Relaxed structures from a DFT study of O on N's site in a stack of monoclinic HfO2(010) between TiN(001) electrodes

They can include metastable forms and reference structures, such as a clean host or a free molecule. Learned potentials proposed many of the starting structures, and made any amorphous part.

A periodic cell (Hf56N59O113Ti60), relaxed in r2SCAN:
288
Lattice="10.59 0 0 3.6134 10.0883 0 0.1023 0.1834 29.9502" pbc="T T T"
Ti 3.296 1.371 0.028
N 10.064 4.467 -0.001
Ti 8.027 4.886 0.027
N 5.955 5.293 0.02
Ti 3.888 5.794 -0.002
N 12.419 6.145 0.021
Ti 6.279 7.399 0.022
Ti 8.647 9.086 0.009
N 6.575 9.464 0.016
N 9.415 0.231 0.065
Ti 7.372 0.652 0.053
N 5.306 1.075 0.069
Ti 9.702 2.346 0.07
Ti 5.702 3.164 0.056
Ti 1.473 4.105 0.067
N 10.71 8.649 0.064
Ti 4.477 9.824 0.067
Ti 12.694 8.235 0.162
Ti 7.696 2.784 2.05
N 7.378 0.672 2.145
N 3.265 1.495 2.084
Ti 1.198 1.918 2.083
N 9.739 2.357 2.125
N 5.643 3.186 2.116
Ti 3.593 3.612 2.062
N 1.523 4.02 2.108
Ti 10.052 4.457 2.125
N 8.003 4.87 2.109
Ti 5.956 5.285 2.111
N 3.895 5.703 2.095
Ti 12.415 6.108 2.139
N 10.369 6.552 2.123
Ti 8.313 6.957 2.101
N 6.27 7.376 2.1
Ti 4.223 7.789 2.088
N 12.734 8.23 2.129
N 8.622 9.064 2.126
Ti 6.588 9.475 2.125
N 4.511 9.902 2.113
Ti 9.419 0.272 2.155
Ti 5.33 1.084 2.163
Ti 10.655 8.654 2.158
N 9.432 0.245 4.236
N 5.329 1.091 4.24
Ti 3.245 1.499 4.21
N 1.219 1.918 4.2
Ti 9.824 2.324 4.223
O 7.689 2.768 4.233
Ti 5.557 3.218 4.205
N 3.576 3.603 4.213
Ti 1.542 4.034 4.212
N 10.051 4.445 4.245
Ti 8.012 4.958 4.241
N 5.95 5.279 4.23
Ti 3.901 5.703 4.239
N 12.432 6.128 4.247
N 8.316 6.972 4.249
Ti 6.252 7.374 4.242
N 4.205 7.8 4.211
Ti 12.746 8.228 4.25
N 6.566 9.481 4.235
Ti 4.508 9.894 4.213
Ti 7.376 0.576 4.26
Ti 10.38 6.566 4.278
N 10.681 8.647 4.27
Ti 8.617 9.039 4.259
Ti 9.441 0.26 6.327
Ti 5.338 1.116 6.315
N 3.268 1.501 6.325
Ti 1.216 1.938 6.299
N 9.74 2.345 6.319
Ti 3.584 3.584 6.346
N 1.527 4.022 6.341
N 7.994 4.857 6.35
Ti 5.945 5.256 6.348
N 3.892 5.692 6.343
N 6.261 7.371 6.338
Ti 4.21 7.793 6.325
N 12.741 8.235 6.34
N 4.517 9.908 6.317
N 7.385 0.679 6.36
Ti 7.675 2.782 6.409
N 5.632 3.185 6.378
Ti 10.046 4.435 6.381
Ti 12.422 6.119 6.372
N 10.374 6.549 6.363
Ti 8.322 6.943 6.408
Ti 10.671 8.666 6.407
N 8.629 9.076 6.358
Ti 6.58 9.486 6.359
Ti 7.397 0.786 8.425
Ti 3.247 1.514 8.394
N 1.227 1.924 8.367
Ti 9.799 2.285 8.38
Ti 1.555 3.984 8.394
Ti 7.926 4.773 8.412
Ti 3.898 5.688 8.405
Ti 10.423 6.527 8.388
Ti 6.186 7.353 8.384
N 4.208 7.801 8.405
Ti 12.824 8.279 8.379
Ti 8.611 9.181 8.375
Ti 4.512 9.923 8.373
N 9.464 0.248 8.481
N 5.324 1.092 8.45
N 7.67 2.774 8.473
N 3.542 3.583 8.473
N 8.345 6.964 8.549
N 6.568 9.457 8.536
Ti 5.568 3.145 8.607
N 10.054 4.437 8.581
N 5.931 5.267 8.561
N 12.44 6.159 8.557
N 10.669 8.678 8.559
O 3.199 1.332 10.445
O 9.936 2.253 10.479
O 3.845 5.625 10.504
O 6.379 7.317 10.502
O 4.511 9.887 10.459
O 7.716 0.643 10.552
O 5.234 3.341 10.624
O 12.098 4.238 10.603
O 7.978 4.921 10.596
O 12.65 8.347 10.566
O 10.442 6.57 10.686
Hf 8.336 6.902 10.692
O 8.581 8.985 10.716
Hf 10.649 8.953 10.709
Hf 10.003 4.154 10.767
Hf 6.42 9.494 10.758
Hf 12.624 6.302 10.867
Hf 9.703 0.336 11.157
Hf 5.718 5.231 11.259
Hf 3.223 3.06 11.362
O 5.27 6.662 12.607
O 1.688 2.686 12.713
O 9.708 4.2 12.802
O 4.13 4.271 12.829
O 10.992 9.004 12.79
O 6.291 9.338 12.824
O 9.33 1.389 12.92
O 4.195 1.713 12.879
O 6.761 4.282 12.89
O 12.576 6.16 12.861
O 8.525 6.818 12.855
O 3.343 9.107 12.857
Hf 4.814 8.061 13.785
Hf 10.734 2.723 13.852
Hf 5.446 3.022 13.865
Hf 9.904 7.825 13.99
Hf 8.242 5.023 14.121
Hf 3.751 0.281 14.249
Hf 2.896 5.174 14.302
Hf 12.702 9.961 14.287
O 5.57 1.186 14.88
O 9.984 6.117 14.925
O 10.759 1.034 14.984
O 4.486 6.264 15.015
O 8.593 8.842 15.15
O 1.501 3.806 15.232
O 6.833 3.764 15.346
O 4.212 3.72 15.392
O 9.435 3.712 15.369
O 11.251 8.741 15.379
O 5.989 8.871 15.35
O 3.326 8.72 15.468
O 7.296 6.253 15.582
O 8.178 1.14 15.711
O 2.823 1.247 15.679
O 12.573 6.204 15.813
Hf 6.465 0.149 16.387
Hf 10.884 5.112 16.434
Hf 5.592 5.195 16.374
Hf 4.73 10.159 16.473
Hf 8.17 2.878 16.839
Hf 7.32 7.917 16.804
Hf 2.875 2.917 16.873
Hf 12.622 7.902 16.915
O 1.151 1.849 17.514
O 6.44 1.833 17.514
O 5.633 6.898 17.51
O 10.867 6.857 17.542
O 8.754 9.297 17.777
O 4.31 4.299 17.882
O 9.595 4.259 17.892
O 3.468 9.322 17.944
O 1.661 4.28 17.96
O 6.951 4.289 17.957
O 6.129 9.327 17.962
O 11.396 9.322 17.994
O 3.801 1.845 18.315
O 9.071 1.826 18.348
O 8.237 6.868 18.308
O 2.959 6.872 18.382
Hf 5.543 2.915 19.002
Hf 10.811 2.887 19.016
Hf 4.697 7.925 19.032
Hf 9.959 7.933 18.994
Hf 8.235 5.124 19.438
Hf 7.399 10.196 19.423
Hf 2.96 5.135 19.461
Hf 12.675 10.19 19.456
O 5.534 1.161 20.095
O 10.807 1.157 20.091
O 4.698 6.183 20.101
O 9.966 6.202 20.11
O 6.83 3.742 20.474
O 1.53 3.757 20.46
O 5.96 8.816 20.461
O 8.606 8.815 20.53
O 11.247 8.796 20.499
O 9.462 3.74 20.556
O 4.188 3.752 20.571
O 3.319 8.801 20.565
O 2.886 1.152 20.903
O 7.306 6.202 20.889
O 12.649 6.2 20.949
O 8.168 1.149 20.972
Hf 1.122 0.151 21.588
Hf 5.62 5.139 21.605
Hf 10.897 5.146 21.573
Hf 10.04 10.216 21.609
Hf 2.902 2.85 22.046
Hf 7.315 7.918 21.992
Hf 12.628 7.943 22.028
Hf 8.23 2.857 22.109
O 1.162 1.869 22.681
O 10.932 6.836 22.744
O 5.581 6.887 22.7
O 6.463 1.801 22.82
O 9.612 4.348 23.027
O 1.752 4.262 23.096
O 4.323 4.285 23.107
O 6.947 4.251 23.103
O 6.127 9.342 23.07
O 8.732 9.345 23.082
O 11.408 9.311 23.121
O 3.449 9.404 23.054
O 8.253 6.863 23.429
O 9.275 1.834 23.543
O 3.742 1.833 23.603
O 2.953 6.967 23.588
Hf 10.886 3.051 24.21
Hf 9.943 7.908 24.166
Hf 4.71 8.11 24.163
Hf 5.468 2.904 24.273
Hf 3.004 5.215 24.546
Hf 8.175 5.154 24.597
Hf 7.345 10.075 24.63
Hf 12.619 10.109 24.654
O 5.201 1.25 25.526
O 11.863 4.802 25.461
O 4.733 6.557 25.525
O 0.913 1.842 25.635
O 9.375 3.78 25.625
O 6.799 3.918 25.606
O 9.621 6.352 25.578
O 8.559 8.719 25.592
O 11.151 8.881 25.57
O 5.865 9.067 25.612
O 4.136 3.959 25.718
O 3.3 8.866 25.69
O 7.976 1.351 25.766
Hf 10.003 10.15 26.625
Hf 6.032 5.432 26.918
Hf 10.526 4.861 27.044
Hf 7.912 2.859 27.227
Hf 8.494 7.269 27.237
Hf 4.559 8.124 27.224
Hf 1.163 1.823 27.626
O 8.128 5.066 27.73
O 3.187 1.811 27.797
Hf 3.719 3.738 27.775
O 4.119 5.922 27.847
O 6.433 7.361 27.751
O 9.88 2.799 27.881
O 5.834 3.51 27.886
O 1.642 4.034 27.881
O 10.384 6.648 27.929
O 4.501 9.985 27.934
O 8.905 9.157 27.984
O 7.334 1.071 28.057
N 4.28 7.989 29.756
N 1.29 2.058 29.889
N 7.806 2.972 29.879
N 3.683 3.788 29.889
Ti 10.5 6.75 29.943
N 8.416 7.157 29.87
